Relaxed point defects in InYS2 (R-3m)

Each is one defect in a periodic cell, named by the atoms that it adds and removes. Nearby atoms may have rearranged, and its site needn't be the most stable one. Unless it was free, the lattice is the bulk crystal's, which may come from another functional.

One S vacancy (In16S31Y16), relaxed in r2SCAN+rVV10:
63
Lattice="7.9188 -4.5719 -7.4543 0 9.1438 -7.4543 15.8376 9.1438 -7.4543" pbc="T T T"
S 19.765 11.411 -20.118
Y 21.704 12.531 -18.754
Y 19.779 9.14 -18.575
Y 17.805 12.559 -18.575
S 17.781 10.266 -17.095
S 21.832 10.332 -17.135
S 19.863 13.741 -17.135
In 13.899 8.025 -14.994
In 17.776 8.025 -14.994
In 15.838 11.382 -14.994
In 7.919 4.572 -14.901
In 15.838 4.491 -14.584
In 11.808 11.47 -14.584
S 7.919 2.307 -12.705
S 11.91 2.268 -12.663
S 5.957 5.705 -12.705
S 9.881 5.705 -12.705
S 7.919 9.181 -12.663
S 15.838 2.352 -12.619
S 13.891 5.695 -12.641
S 17.784 5.695 -12.641
S 15.838 9.144 -12.587
S 11.878 9.182 -12.641
S 9.955 12.54 -12.619
S 13.824 12.554 -12.641
Y 9.971 3.387 -11.3
Y 7.919 6.941 -11.3
Y 11.881 6.86 -11.205
Y 19.794 6.86 -11.205
Y 15.838 13.712 -11.205
Y 11.896 -0.004 -11.121
Y 13.87 3.415 -11.121
Y 15.838 6.865 -11.112
Y 5.945 10.305 -11.121
Y 9.893 10.305 -11.121
Y 13.864 10.283 -11.112
S 9.844 1.188 -9.681
S 11.812 4.597 -9.681
S 5.951 7.931 -9.681
S 9.887 7.931 -9.681
S 13.894 1.122 -9.641
S 15.838 4.569 -9.576
S 13.822 7.98 -9.619
S 17.853 7.98 -9.619
S 11.876 11.431 -9.576
S 7.919 11.472 -9.641
S 15.838 11.471 -9.619
In 7.919 2.687 -8.091
In 6.286 5.515 -8.091
In 9.552 5.515 -8.091
In 5.96 -1.033 -7.463
In 9.877 -1.033 -7.463
In 2.086 5.678 -7.463
In 13.752 5.678 -7.463
In 4.044 9.07 -7.463
In 11.793 9.07 -7.463
In 4.03 2.327 -7.13
S 3.96 0.039 -5.187
S 2.013 3.41 -5.187
S 5.882 3.396 -5.165
Y 7.919 4.572 -3.785
Y 1.974 1.139 -3.658
S 3.962 2.287 -2.122
